Relaxed structures from a DFT study of an O dangling bond (backed by one Hf) near the interface of amorphous HfO2 on monolayer WS2

They can include metastable forms and reference structures, such as a clean host or a free molecule. Learned potentials proposed many of the starting structures, and made any amorphous part.

A periodic cell (H15Hf92O192S64W32, net moment 1 μB), relaxed in HSE06+D3(BJ):
395
Lattice="12.6809 10.9819 0 -12.6808 10.9819 0 0 0 19.6542" pbc="T T T"
S 1.314 1.342 1.53
S -3.434 4.078 1.532
S -0.262 4.081 1.528
S -5.037 6.832 1.517
S -1.85 6.825 1.507
S 1.322 6.835 1.526
S 7.645 6.838 1.527
S -9.773 9.588 1.526
S -6.621 9.584 1.542
S -3.438 9.597 1.541
S -0.252 9.59 1.512
S 2.909 9.593 1.54
S 9.235 9.596 1.547
S -8.209 12.327 1.532
S -5.037 12.326 1.52
S 1.318 12.324 1.547
S 7.641 12.324 1.531
S 10.828 12.332 1.549
S -6.623 15.067 1.523
S -3.431 15.06 1.532
S -0.259 15.059 1.537
S 6.055 15.067 1.534
S -1.852 17.802 1.511
S 1.322 17.808 1.526
S -0.258 20.567 1.504
S 2.893 4.084 1.55
S 4.463 6.851 1.557
S 6.06 9.586 1.558
S -1.845 12.331 1.552
S 4.472 12.327 1.551
S 2.893 15.062 1.562
S 4.465 17.825 1.555
W -0.266 0.418 3.079
W -1.849 3.184 3.091
W 1.311 3.166 3.095
W -6.615 5.921 3.08
W -3.446 5.922 3.062
W -0.265 5.918 3.07
W 2.894 5.917 3.093
W 6.063 5.916 3.076
W -8.2 8.671 3.093
W -5.037 8.659 3.071
W -1.837 8.658 3.052
W 1.32 8.662 3.075
W 4.481 8.672 3.105
W 7.641 8.66 3.086
W -9.789 11.413 3.088
W -6.62 11.413 3.083
W -3.453 11.42 3.078
W -0.264 11.399 3.091
W 2.893 11.412 3.107
W 6.062 11.414 3.099
W 9.229 11.421 3.086
W 1.312 14.149 3.11
W -8.198 14.153 3.088
W -5.034 14.157 3.068
W -1.85 14.163 3.096
W 4.483 14.156 3.103
W 7.649 14.159 3.075
W -3.448 16.899 3.067
W -0.265 16.898 3.075
W 2.896 16.9 3.098
W -1.839 19.639 3.052
W 1.319 19.643 3.064
S 1.298 1.328 4.631
S -3.446 4.102 4.626
S -0.266 4.106 4.635
S 2.905 4.085 4.646
S -5.024 6.837 4.62
S -1.862 6.833 4.603
S 1.313 6.834 4.633
S 4.489 6.827 4.637
S 7.649 6.826 4.63
S -9.791 9.578 4.634
S -6.607 9.582 4.641
S -3.434 9.556 4.584
S -0.263 9.556 4.613
S 9.252 9.557 4.592
S -8.201 12.324 4.639
S -5.04 12.334 4.629
S -1.872 12.319 4.634
S 7.647 12.338 4.64
S 10.819 12.325 4.634
S -6.609 15.074 4.625
S -3.452 15.077 4.628
S -0.27 15.088 4.644
S 6.077 15.08 4.634
S -1.865 17.814 4.602
S 1.313 17.822 4.633
S 4.49 17.819 4.64
S -0.26 20.541 4.603
S 2.888 9.573 4.65
S 6.072 9.58 4.656
S 1.298 12.312 4.651
S 4.481 12.327 4.657
S 2.905 15.074 4.658
H -3.663 10.08 6.695
H 9.108 10.164 6.666
H -1.36 7.383 7.018
H -1.438 18.392 6.965
O -10.168 12.897 7.147
H -3.605 3.416 7.15
H -3.742 14.364 7.161
O -0.786 10.636 7.3
O 11.926 10.672 7.268
O 2.466 13.038 7.261
O -0.514 2.584 7.378
O -0.492 7.491 7.415
O -3.545 10.758 7.363
O 9.193 10.815 7.366
O -0.663 13.546 7.356
H 6.267 16.397 7.435
O -0.565 18.478 7.356
O -5.959 6.265 7.538
O 3.529 6.804 7.529
Hf -1.966 12.137 7.559
Hf 10.8 12.218 7.581
O 1.557 15.732 7.64
O 3.614 17.551 7.648
O 1.717 4.826 7.661
O -7.362 14.668 7.681
O -8.375 9.72 7.822
O 5.312 14.856 7.82
O 4.289 9.825 7.872
O -3.81 13.801 7.944
O 9.027 13.824 7.928
O -10.78 9.729 7.951
O 1.896 9.798 8.036
Hf 3.845 4.93 8.239
O 5.795 6.049 8.203
Hf 1.229 2.893 8.273
Hf -9.574 11.431 8.299
O -7.505 11.986 8.264
O 5.16 12.093 8.298
Hf 3.562 15.669 8.302
O -1.562 4.979 8.418
Hf 3.083 11.528 8.363
Hf 0.997 13.829 8.368
O -1.723 15.992 8.368
Hf -0.04 20.251 8.389
O -5.116 8.93 8.497
O 7.518 8.949 8.493
Hf -0.031 9.28 8.479
Hf 0.198 5.829 8.613
Hf -6.124 13.523 8.645
Hf 0.067 16.794 8.584
Hf 3.236 19.156 8.639
Hf 3.237 8.267 8.723
Hf 6.578 13.578 8.681
Hf -6.713 10.144 8.869
Hf 5.958 10.217 8.892
O 1.294 7.544 9.144
O 1.265 18.486 9.071
O 1.152 1.181 9.304
Hf -5.476 6.986 9.256
O -5.201 11.605 9.266
O 7.497 11.658 9.253
O 1.022 12.099 9.34
O -3.55 6.422 9.416
Hf 7.118 7.04 9.424
O -1.983 8.839 9.437
Hf -3.604 10.041 9.427
Hf 9.084 10.061 9.387
O -3.649 17.427 9.406
O -2.002 19.815 9.394
O 3.117 3.316 9.468
O -2.238 11.689 9.456
O 10.487 11.698 9.458
Hf -3.043 4.403 9.614
O -7.385 8.035 9.577
O 2.935 14.166 9.624
Hf -3.125 15.386 9.627
O 7.493 15.389 9.569
O -5.272 15.454 9.586
O 5.271 8.152 9.672
O 0.521 15.235 9.902
O 0.774 4.252 10.033
O 3.619 5.711 10.122
O 3.703 16.496 10.184
O -9.502 11.115 10.315
O 0.427 20.713 10.329
O 0.44 9.691 10.429
O 3.149 11.158 10.357
O -0.502 6.536 10.466
O -6.756 13.522 10.521
O 5.968 13.534 10.545
O -0.501 17.534 10.467
O -1.525 3.209 10.595
O -1.615 14.19 10.608
O -6.892 10.531 10.801
O 5.785 10.614 10.82
O 3.051 19.24 10.759
O 3.046 8.299 10.89
O -4.236 8.529 10.875
O 8.407 8.535 10.851
Hf -2.486 18.34 10.926
Hf -2.475 7.351 10.955
O -4.161 13.635 10.983
O 8.579 13.645 11.02
O -6.184 6.204 11.1
O 6.503 6.301 11.217
Hf -11.495 11.524 11.176
Hf 1.153 11.496 11.235
Hf 0.857 18.954 11.176
Hf 2.764 4.074 11.293
Hf 0.875 7.903 11.258
O -3.829 10.925 11.331
O 8.887 10.924 11.31
Hf -2.404 12.555 11.328
Hf 10.327 12.563 11.325
Hf 4.615 17.93 11.305
O -2.439 5.339 11.402
Hf 4.563 6.927 11.439
Hf -5.607 12.05 11.424
Hf 7.126 12.057 11.448
O -2.459 16.344 11.366
Hf 2.955 14.954 11.493
Hf 6.864 15.147 11.579
Hf -5.906 15.155 11.566
Hf -0.508 15.664 11.65
Hf -0.496 4.7 11.662
Hf -8.647 10.166 11.866
Hf 4.027 10.187 11.886
O 1.475 5.607 11.987
O 1.506 16.36 11.986
O 1.794 2.333 12.059
O 1.789 13.281 12.138
O -1.068 19.26 12.114
O -0.623 0.78 12.202
O 4.804 4.46 12.192
O -1.064 8.25 12.153
O -0.666 11.766 12.218
O 4.903 15.226 12.317
O -7.459 8.573 12.496
O 5.233 8.62 12.525
O -10.624 10.225 12.469
O 2.083 10.288 12.562
Hf -4.434 9.315 12.779
Hf 8.273 9.31 12.775
O -3.416 7.416 13.025
O -8.152 11.607 13.04
O -5.868 13.455 13.023
O -4.537 15.684 13.038
O -3.407 18.394 12.99
O 1.505 18.857 13.025
O -4.483 4.694 13.071
O 1.478 7.941 13.123
O 4.548 11.602 13.099
O 6.881 13.422 13.056
O 3.756 17.515 13.146
O -5.556 10.906 13.195
O 7.158 10.893 13.198
O 3.746 6.63 13.305
O -2.907 12.703 13.3
O 9.825 12.699 13.303
O -0.353 3.623 13.374
O -0.386 14.576 13.383
O 9.963 9.845 13.531
O -2.744 9.853 13.545
O 2.737 4.098 13.622
O -0.502 17.143 13.642
O -0.502 6.19 13.727
O 2.801 15.004 13.714
Hf 1.753 6.115 14.05
Hf 1.794 17.057 13.989
Hf 1.341 2.634 14.128
Hf -1.642 7.985 14.084
Hf 11.199 11.361 14.139
Hf -1.628 18.94 14.056
O -6.648 5.966 14.217
O 6 6.027 14.248
Hf -1.522 11.378 14.155
Hf 1.323 13.594 14.171
Hf -7.666 7.741 14.345
Hf -4.163 14.035 14.282
Hf 8.555 14.019 14.305
Hf 4.581 4.563 14.425
Hf -4.618 6.311 14.432
Hf 5.079 7.867 14.402
O -5.505 8.338 14.414
O 7.225 8.347 14.428
Hf -6.808 11.917 14.438
Hf -4.631 17.291 14.405
Hf 1.611 20.44 14.371
Hf 1.598 9.489 14.451
Hf 5.914 11.879 14.467
Hf 4.654 15.46 14.468
O -0.421 20.579 14.536
O -0.443 9.635 14.561
O -10.967 11.54 14.644
O 1.706 11.553 14.732
O -9.115 9.114 14.822
O 3.543 9.117 14.921
O -7.903 13.561 15.093
O -2.684 17.184 15.136
Hf -1.119 4.82 15.233
O -2.676 6.226 15.183
O 4.81 13.497 15.17
Hf -1.116 15.783 15.169
O -0.223 1.782 15.34
O 0.926 4.575 15.348
O 0.944 15.558 15.327
O -0.247 12.774 15.369
O 1.37 18.528 15.368
O -2.478 3.297 15.473
O -4.845 4.558 15.546
O 1.329 7.565 15.453
O -5.173 12.807 15.526
O -2.507 14.287 15.452
O -4.865 15.549 15.518
O 3.455 16.838 15.481
O 3.352 5.76 15.565
O 5.731 10.259 15.644
O 7.54 12.798 15.559
O -6.981 10.344 15.671
O 10.204 11.538 15.813
O -2.505 11.56 15.832
O -2.72 8.742 15.91
O 9.961 8.728 15.887
O 2.279 2.624 16.09
O 2.27 13.6 16.141
O -7.443 7.836 16.372
O 5.244 7.82 16.44
O -0.69 17.546 16.413
O -0.698 6.517 16.541
O -4.837 6.975 16.509
O 7.859 6.963 16.502
Hf -5.625 8.937 16.588
Hf 7.084 8.925 16.645
O -11.023 9.691 16.623
O -7.394 15.52 16.614
O 5.294 15.514 16.621
O 1.638 9.7 16.719
Hf -11.375 11.726 16.693
Hf -8.787 9.536 16.837
Hf 1.285 11.735 16.766
Hf 3.88 9.515 16.918
Hf -1.431 2.094 17.043
Hf -1.466 13.103 17.049
Hf -8.433 13.489 17.072
Hf 4.241 13.461 17.124
Hf -2.499 18.112 17.117
O -0.839 4.072 17.195
Hf -2.506 7.154 17.16
O -4.606 10.549 17.171
O 8.095 10.552 17.18
O -0.854 15.092 17.156
Hf 0.837 18.729 17.237
Hf 1.241 3.998 17.306
Hf 0.827 7.734 17.321
Hf 10.28 10.199 17.349
O -9.327 11.543 17.27
O 3.344 11.542 17.343
Hf 1.226 14.994 17.304
Hf -5.478 16.078 17.338
Hf -5.475 5.101 17.355
Hf -2.422 10.219 17.377
O 12.09 11.122 17.407
O -0.62 11.154 17.441
Hf 3.801 5.985 17.498
Hf -4.936 12.566 17.492
Hf 7.767 12.57 17.524
Hf 3.805 16.995 17.457
O 3.06 18.921 17.802
O 1.64 5.921 17.918
O 3.058 7.921 17.866
O -6.878 12.59 17.904
O 5.816 12.555 17.926
O 1.634 16.93 17.855
O -1.058 19.453 17.943
O 0.586 2.215 18.006
O -1.065 8.499 17.975
O 0.545 13.237 18.04
O 3.257 3.992 18.077
O -7.045 9.491 18.145
O -4.846 14.443 18.137
O 3.253 15.011 18.063
O 5.651 9.547 18.168
O -2.947 12.289 18.205
O 9.763 12.283 18.196
O 7.812 14.446 18.176
O -3.506 16.667 18.248
O -3.515 5.686 18.259
O 8.983 8.54 18.27
O -3.697 8.558 18.296
O -7.015 6.117 18.536
H -6.866 10.372 18.495
H 5.814 10.454 18.462
O 5.679 6.064 18.563
H -3.138 15.876 18.647
H -3.141 4.899 18.662
H -6.852 6.904 19.06
H 5.845 6.796 19.159
H 8.896 8.422 19.217
H -3.799 8.454 19.242

A periodic cell (H15Hf92O192S64W32, charge -1), relaxed in HSE06+D3(BJ):
395
Lattice="12.6809 10.9819 0 -12.6808 10.9819 0 0 0 19.6542" pbc="T T T"
S 1.303 1.385 1.524
S -3.447 4.119 1.534
S -0.275 4.122 1.526
S 2.882 4.127 1.545
S -5.049 6.872 1.515
S -1.862 6.864 1.505
S 1.31 6.876 1.521
S 4.453 6.893 1.549
S 7.635 6.879 1.52
S -9.784 9.63 1.521
S -6.633 9.627 1.538
S -3.449 9.641 1.537
S -0.263 9.633 1.508
S 2.898 9.636 1.537
S 9.223 9.64 1.538
S -8.219 12.37 1.527
S -5.047 12.368 1.517
S 1.307 12.366 1.548
S 7.63 12.367 1.532
S 10.816 12.375 1.545
S -6.633 15.107 1.518
S -3.442 15.099 1.53
S -0.27 15.099 1.538
S 6.045 15.107 1.536
S -1.862 17.841 1.506
S 1.312 17.847 1.523
S -0.269 20.609 1.497
S 6.048 9.632 1.555
S -1.856 12.373 1.55
S 4.461 12.37 1.552
S 2.882 15.103 1.563
S 4.455 17.866 1.553
W -1.848 8.699 3.047
W -1.851 19.68 3.044
W -0.277 0.46 3.072
W -1.859 3.225 3.09
W 1.3 3.208 3.091
W -6.626 5.963 3.08
W -3.457 5.963 3.061
W -0.275 5.96 3.067
W 2.884 5.959 3.088
W 6.052 5.958 3.068
W -8.211 8.713 3.089
W -5.048 8.701 3.066
W 1.308 8.703 3.07
W 4.47 8.712 3.101
W 7.631 8.702 3.079
W -0.276 11.44 3.09
W -9.799 11.455 3.082
W -6.631 11.456 3.078
W -3.464 11.462 3.076
W 2.882 11.453 3.107
W 6.051 11.455 3.1
W 9.22 11.462 3.084
W -8.208 14.196 3.083
W -5.045 14.199 3.066
W -1.861 14.203 3.096
W 1.301 14.19 3.112
W 4.472 14.197 3.104
W 7.638 14.2 3.078
W -3.459 16.94 3.062
W -0.277 16.939 3.072
W 2.886 16.942 3.097
W 1.308 19.685 3.059
S 1.287 1.369 4.625
S -3.456 4.144 4.627
S -0.275 4.147 4.634
S 2.895 4.127 4.641
S -5.035 6.881 4.619
S -1.872 6.875 4.6
S 1.303 6.875 4.63
S 4.479 6.868 4.633
S 7.636 6.868 4.623
S -9.803 9.622 4.629
S -6.618 9.624 4.636
S -3.445 9.597 4.578
S -0.274 9.595 4.609
S 2.877 9.612 4.647
S 9.241 9.597 4.586
S -8.212 12.368 4.635
S -5.052 12.375 4.627
S -1.883 12.357 4.634
S 7.638 12.377 4.641
S 10.812 12.365 4.633
S -6.621 15.118 4.621
S -3.464 15.119 4.625
S -0.283 15.129 4.645
S 6.065 15.123 4.636
S -1.878 17.857 4.595
S 1.302 17.866 4.63
S 4.479 17.864 4.639
S -0.272 20.582 4.595
S 6.061 9.619 4.652
S 1.286 12.352 4.651
S 4.47 12.368 4.658
S 2.893 15.117 4.659
H -3.638 10.042 6.707
H 9.12 10.206 6.663
H -1.368 7.372 7.029
H -1.436 18.371 6.95
O -10.131 12.835 7.106
H -3.685 14.32 7.148
H -3.556 3.419 7.157
O -0.806 10.614 7.3
O 11.947 10.669 7.26
O 2.464 13.044 7.264
O -0.67 13.522 7.35
O -0.56 18.457 7.334
O -0.452 2.578 7.381
O -0.492 7.484 7.406
O -3.552 10.729 7.371
O 9.223 10.847 7.369
H 6.258 16.379 7.422
O -5.952 6.239 7.518
O 3.452 6.839 7.475
O 1.696 4.836 7.618
Hf -1.986 12.124 7.58
Hf 10.85 12.233 7.603
O -7.36 14.564 7.615
O 1.54 15.712 7.638
O 3.603 17.511 7.64
O -8.373 9.658 7.815
O 5.307 14.843 7.814
O -10.78 9.687 7.939
O 4.282 9.839 7.859
O -3.751 13.734 7.914
O 9.076 13.826 7.933
O 1.886 9.801 8.033
Hf 1.329 2.912 8.228
Hf 4.034 5.034 8.204
O 5.831 6.052 8.218
Hf -9.567 11.383 8.284
O -7.512 11.913 8.277
O 5.149 12.103 8.314
Hf 3.548 15.631 8.297
O -1.551 4.97 8.414
Hf 3.074 11.526 8.366
Hf 0.978 13.812 8.371
O -1.74 15.988 8.356
Hf -0.047 20.231 8.374
O -5.112 8.884 8.503
O 7.503 8.988 8.47
Hf -0.039 9.268 8.482
Hf 0.221 5.816 8.591
Hf -6.136 13.49 8.634
Hf 0.053 16.777 8.581
Hf 3.231 19.113 8.638
Hf 3.226 8.268 8.707
Hf 6.573 13.571 8.689
Hf -6.717 10.093 8.877
Hf 5.941 10.221 8.909
O 1.284 7.546 9.145
O 1.253 18.464 9.074
O 1.202 1.194 9.29
Hf -5.473 6.938 9.252
Hf 7.015 7.036 9.302
O -5.199 11.559 9.279
O 7.497 11.669 9.255
O 1.018 12.084 9.343
O 3.175 3.35 9.42
O -3.54 6.406 9.411
O -1.981 8.814 9.441
Hf -3.61 10.008 9.437
Hf 9.085 10.066 9.381
O -3.72 17.375 9.417
O -2.015 19.788 9.355
O -2.239 11.657 9.473
O 10.518 11.685 9.469
Hf -3.027 4.392 9.605
O -7.388 7.983 9.574
O 2.924 14.139 9.632
O -5.238 15.26 9.589
Hf -3.136 15.361 9.62
O 7.495 15.391 9.561
O 5.24 8.236 9.713
O 0.5 15.214 9.894
O 0.81 4.239 10.027
O 3.622 5.74 10.098
O 3.699 16.466 10.178
O -9.499 11.071 10.309
O 0.415 20.708 10.31
O 0.431 9.679 10.436
O 3.149 11.143 10.357
O -0.496 6.517 10.467
O -6.775 13.46 10.53
O -0.513 17.513 10.463
O -1.504 3.198 10.581
O 5.974 13.539 10.553
O -1.627 14.157 10.616
O 8.442 8.573 10.85
O -6.893 10.474 10.809
O 5.79 10.646 10.844
O 3.048 19.208 10.759
O 3.027 8.294 10.902
O -4.233 8.494 10.883
Hf -2.53 18.314 10.883
Hf -2.465 7.328 10.957
O 8.592 13.659 11.022
O -6.18 6.184 11.11
O 6.474 6.244 11.136
O -4.159 13.56 11.066
Hf 2.767 4.069 11.227
Hf -11.483 11.518 11.152
Hf 1.153 11.471 11.24
Hf 0.833 18.949 11.166
Hf 0.881 7.884 11.257
O -3.823 10.88 11.346
O 8.898 10.944 11.309
Hf -2.407 12.519 11.348
Hf 10.341 12.562 11.327
Hf 4.611 17.896 11.303
O -2.43 5.318 11.403
Hf 4.571 6.93 11.42
Hf -5.613 12.012 11.427
O -2.468 16.32 11.357
Hf 7.143 12.06 11.454
Hf 2.956 14.928 11.498
Hf -5.915 15.111 11.542
Hf -0.478 4.687 11.644
Hf 6.877 15.143 11.584
Hf -0.522 15.642 11.645
Hf -8.654 10.127 11.863
Hf 4.033 10.163 11.879
O 1.809 2.321 12.041
O 1.48 5.604 11.978
O 1.5 16.32 11.985
O 1.789 13.259 12.142
O -1.092 19.238 12.092
O -0.612 0.773 12.201
O 4.795 4.419 12.182
O -1.064 8.231 12.16
O -0.655 11.741 12.243
O 4.905 15.215 12.319
O -7.466 8.535 12.498
O 5.248 8.608 12.533
O -10.639 10.197 12.454
O 2.089 10.275 12.569
Hf -4.425 9.289 12.782
Hf 8.271 9.3 12.766
O -3.414 7.392 13.037
O -8.162 11.564 13.045
O -5.89 13.421 13.041
O -4.549 15.655 13.028
O -3.427 18.373 12.977
O 1.488 18.83 13.014
O -4.474 4.683 13.084
O 1.476 7.927 13.128
O 4.531 11.564 13.127
O 6.882 13.417 13.063
O 3.745 17.487 13.147
O -5.558 10.873 13.202
O 7.167 10.89 13.203
O 3.751 6.611 13.285
O -2.894 12.665 13.33
O 9.832 12.69 13.306
O -0.342 3.612 13.365
O -0.394 14.554 13.385
O 9.963 9.83 13.523
O 2.729 4.087 13.62
O -2.74 9.827 13.563
O -0.507 17.121 13.637
O -0.495 6.176 13.734
O 2.802 14.977 13.718
Hf 1.761 6.096 14.04
Hf 1.785 17.031 13.981
Hf -1.639 18.919 14.025
Hf 1.346 2.618 14.108
Hf -1.636 7.963 14.09
Hf 11.204 11.342 14.131
O -6.647 5.942 14.221
O 6.002 5.997 14.234
Hf -1.513 11.349 14.172
Hf 1.317 13.572 14.17
Hf -7.675 7.709 14.344
Hf -4.169 14.005 14.269
Hf 8.559 14.004 14.312
Hf 4.58 4.528 14.388
Hf -4.615 6.295 14.443
Hf 5.074 7.83 14.396
O -5.509 8.315 14.42
O 7.222 8.328 14.427
Hf -6.813 11.894 14.431
Hf -4.635 17.264 14.39
Hf 1.604 20.418 14.357
Hf 1.608 9.468 14.453
Hf 5.913 11.859 14.468
Hf 4.653 15.437 14.467
O -0.427 20.551 14.525
O -0.434 9.605 14.579
O -10.971 11.517 14.632
O 1.703 11.533 14.739
O -9.122 9.089 14.815
O 3.553 9.097 14.926
O -7.909 13.538 15.084
O -2.683 17.167 15.122
Hf -1.11 4.805 15.231
O -2.672 6.207 15.195
O 4.815 13.481 15.175
Hf -1.123 15.758 15.167
O -0.22 1.767 15.332
O 0.932 4.56 15.348
O 0.94 15.536 15.324
O -0.248 12.754 15.379
O 1.364 18.504 15.361
O -2.472 3.282 15.475
O 3.377 5.747 15.549
O 1.35 7.542 15.456
O -5.171 12.778 15.526
O -2.513 14.266 15.457
O -4.86 15.523 15.51
O 3.453 16.816 15.48
O -4.841 4.543 15.558
O 7.543 12.785 15.566
O -6.987 10.32 15.675
O 5.736 10.256 15.664
O 10.208 11.519 15.806
O -2.713 8.721 15.928
O 9.946 8.713 15.882
O -2.502 11.533 15.85
O 2.281 2.602 16.081
O 2.271 13.58 16.143
O -7.453 7.811 16.372
O 5.258 7.803 16.433
O -0.693 17.513 16.421
O -0.685 6.499 16.541
O 7.863 6.935 16.495
O -4.84 6.962 16.524
Hf -5.636 8.92 16.58
Hf 7.097 8.902 16.631
O -11.027 9.671 16.613
O -7.386 15.487 16.619
O 5.296 15.498 16.628
O 1.651 9.681 16.726
Hf -11.374 11.707 16.68
Hf -8.795 9.516 16.829
Hf 1.29 11.715 16.771
Hf 3.896 9.497 16.918
Hf -1.428 2.076 17.035
Hf -1.467 13.08 17.055
Hf 4.243 13.444 17.128
Hf -8.429 13.47 17.063
Hf -2.503 18.093 17.103
O -0.833 4.054 17.196
Hf -2.49 7.134 17.169
O -4.607 10.514 17.191
O 8.098 10.535 17.188
O -0.854 15.066 17.157
Hf 0.833 18.707 17.228
Hf 1.247 3.976 17.299
Hf 0.845 7.713 17.32
Hf 10.28 10.18 17.341
O -9.328 11.521 17.263
O 3.351 11.524 17.349
Hf 1.225 14.974 17.302
Hf -5.475 16.05 17.329
Hf -5.476 5.085 17.363
Hf -2.413 10.194 17.394
O 12.092 11.104 17.398
Hf 3.812 5.959 17.485
O -0.613 11.134 17.454
Hf -4.933 12.538 17.489
Hf 7.767 12.553 17.528
Hf 3.804 16.978 17.455
O 3.052 18.903 17.8
O 1.654 5.898 17.915
O 3.075 7.898 17.862
O 5.817 12.546 17.936
O -6.876 12.567 17.9
O 1.633 16.91 17.854
O -1.06 19.439 17.929
O 0.59 2.193 17.998
O -1.04 8.476 17.982
O 0.551 13.219 18.046
O 3.261 3.968 18.071
O -7.054 9.46 18.145
O -4.84 14.417 18.134
O 3.253 14.993 18.065
O 5.667 9.501 18.174
O -2.946 12.264 18.216
O 9.767 12.27 18.192
O 7.812 14.43 18.185
O -3.5 16.646 18.241
O -3.509 5.666 18.263
O -3.656 8.534 18.328
O 8.984 8.516 18.267
O -7.02 6.107 18.542
H -6.87 10.338 18.5
H 5.841 10.399 18.487
O 5.685 6.051 18.558
H -3.128 15.852 18.631
H -3.137 4.873 18.655
H -6.859 6.913 19.039
H 5.849 6.817 19.112
H 8.886 8.383 19.21
H -3.747 8.407 19.272
